Relaxed structures: Fm-3m MgS(100) on Pa-3 MgTe2(100)

4 cells of MgS(100) on 1 of MgTe2(100), with [01-1] along [010]; the film is strained by −3.9% and −3.9% in the plane and +2.6% along its normal. The learned potential PET-MAD placed the film on the substrate, for up to three pairs of terminations. DFT then relaxed up to 6 Å on each side of the interface, with the rest of the substrate held and the rest of the film rigid, and the same atoms of each slab alone.

The interface (42 Mg, 28 S and 28 Te atoms), relaxed in r2SCAN+rVV10:
98
Lattice="7.0431 0 0 0 7.0431 0 0 0 56" pbc="T T F"
Te 6.22 2.591 7.072
Te 4.353 6.107 7.075
Mg 3.66 3.488 8.147
Mg 6.907 7.017 8.151
Te 2.725 0.717 8.602
Te 0.804 4.244 8.601
Te 6.217 0.832 10.739
Te 4.345 4.352 10.736
Mg 3.476 0.029 11.422
Mg 0.043 3.551 11.421
Te 2.724 2.724 12.261
Te 0.797 6.246 12.261
Te 6.246 2.724 14.187
Te 4.319 6.246 14.187
Mg 0 0 14.985
Mg 3.522 3.522 14.985
Te 2.724 0.797 15.782
Te 0.797 4.319 15.782
Te 6.246 0.797 17.709
Te 4.319 4.319 17.709
Mg 3.522 0 18.506
Mg 0 3.522 18.506
Te 2.724 2.724 19.304
Te 0.797 6.246 19.304
Te 6.246 2.724 21.23
Te 4.319 6.246 21.23
Mg 0 0 22.028
Mg 3.522 3.522 22.028
Te 2.724 0.797 22.825
Te 0.797 4.319 22.825
Te 6.246 0.797 24.752
Te 4.319 4.319 24.752
Mg 7.003 3.504 25.584
Mg 3.562 7.025 25.584
Te 2.691 2.709 26.291
Te 0.831 6.231 26.291
Te 6.247 2.779 28.368
Te 4.32 6.302 28.367
Mg 0.13 0.04 28.902
Mg 3.395 3.561 28.901
Te 2.768 0.928 29.962
Te 0.758 4.449 29.961
S 5.292 2.272 32.834
S 5.286 5.794 32.834
Mg 3.536 0.506 32.942
S 1.764 2.265 32.925
Mg 7.042 4.028 32.942
S 1.77 5.786 32.925
Mg 7.038 0.507 33.136
Mg 3.54 4.029 33.135
S 0.003 0.502 35.638
S 3.533 0.503 35.595
Mg 1.768 2.262 35.578
Mg 5.29 2.265 35.552
S 0.002 4.025 35.595
S 3.533 4.024 35.638
Mg 1.768 5.784 35.579
Mg 5.289 5.786 35.551
Mg 0.007 0.504 38.264
Mg 3.529 0.504 38.264
S 1.768 2.265 38.264
S 5.289 2.265 38.264
Mg 0.007 4.026 38.264
Mg 3.529 4.026 38.264
S 1.768 5.787 38.264
S 5.289 5.787 38.264
S 0.007 0.504 40.922
S 3.529 0.504 40.922
Mg 1.768 2.265 40.922
Mg 5.289 2.265 40.922
S 0.007 4.026 40.922
S 3.529 4.026 40.922
Mg 1.768 5.787 40.922
Mg 5.289 5.787 40.922
Mg 0.007 0.504 43.581
Mg 3.529 0.504 43.581
S 1.768 2.265 43.581
S 5.289 2.265 43.581
Mg 0.007 4.026 43.581
Mg 3.529 4.026 43.581
S 1.768 5.787 43.581
S 5.289 5.787 43.581
S 0.006 0.502 46.203
S 3.527 0.502 46.203
S 0.006 4.023 46.203
S 3.527 4.023 46.203
Mg 1.766 2.263 46.301
Mg 5.287 2.263 46.301
Mg 1.766 5.785 46.301
Mg 5.287 5.785 46.301
Mg 0.006 0.501 48.754
Mg 3.527 0.501 48.754
Mg 0.006 4.023 48.754
Mg 3.527 4.023 48.754
S 1.768 2.26 48.964
S 5.29 2.26 48.964
S 1.768 5.782 48.964
S 5.29 5.782 48.964

The strained slab of Fm-3m MgS(100) alone (28 Mg and 28 S atoms), relaxed in r2SCAN+rVV10:
56
Lattice="7.0431 0 0 0 7.0431 0 0 0 30.24" pbc="T T F"
S 1.768 2.267 7.062
S 5.29 2.267 7.062
S 1.768 5.789 7.062
S 5.29 5.789 7.062
Mg 0.008 0.506 7.273
Mg 3.529 0.506 7.273
Mg 0.008 4.028 7.273
Mg 3.529 4.028 7.273
Mg 1.769 2.268 9.748
Mg 5.29 2.268 9.748
Mg 1.769 5.789 9.748
Mg 5.29 5.789 9.748
S 0.008 0.507 9.821
S 3.53 0.507 9.821
S 0.008 4.028 9.821
S 3.53 4.028 9.821
Mg 0.009 0.508 12.461
Mg 3.53 0.508 12.461
S 1.77 2.269 12.461
S 5.291 2.269 12.461
Mg 0.009 4.03 12.461
Mg 3.53 4.03 12.461
S 1.77 5.79 12.461
S 5.291 5.79 12.461
S 0.009 0.508 15.12
S 3.53 0.508 15.12
Mg 1.77 2.269 15.12
Mg 5.291 2.269 15.12
S 0.009 4.03 15.12
S 3.53 4.03 15.12
Mg 1.77 5.79 15.12
Mg 5.291 5.79 15.12
Mg 0.009 0.508 17.778
Mg 3.53 0.508 17.778
S 1.77 2.269 17.778
S 5.291 2.269 17.778
Mg 0.009 4.03 17.778
Mg 3.53 4.03 17.778
S 1.77 5.79 17.778
S 5.291 5.79 17.778
S 0.008 0.506 20.401
S 3.529 0.506 20.401
S 0.008 4.027 20.401
S 3.529 4.027 20.401
Mg 1.768 2.267 20.498
Mg 5.289 2.267 20.498
Mg 1.768 5.789 20.498
Mg 5.289 5.789 20.498
Mg 0.007 0.505 22.952
Mg 3.529 0.505 22.952
Mg 0.007 4.027 22.952
Mg 3.529 4.027 22.952
S 1.77 2.264 23.161
S 5.291 2.264 23.161
S 1.77 5.786 23.161
S 5.291 5.786 23.161
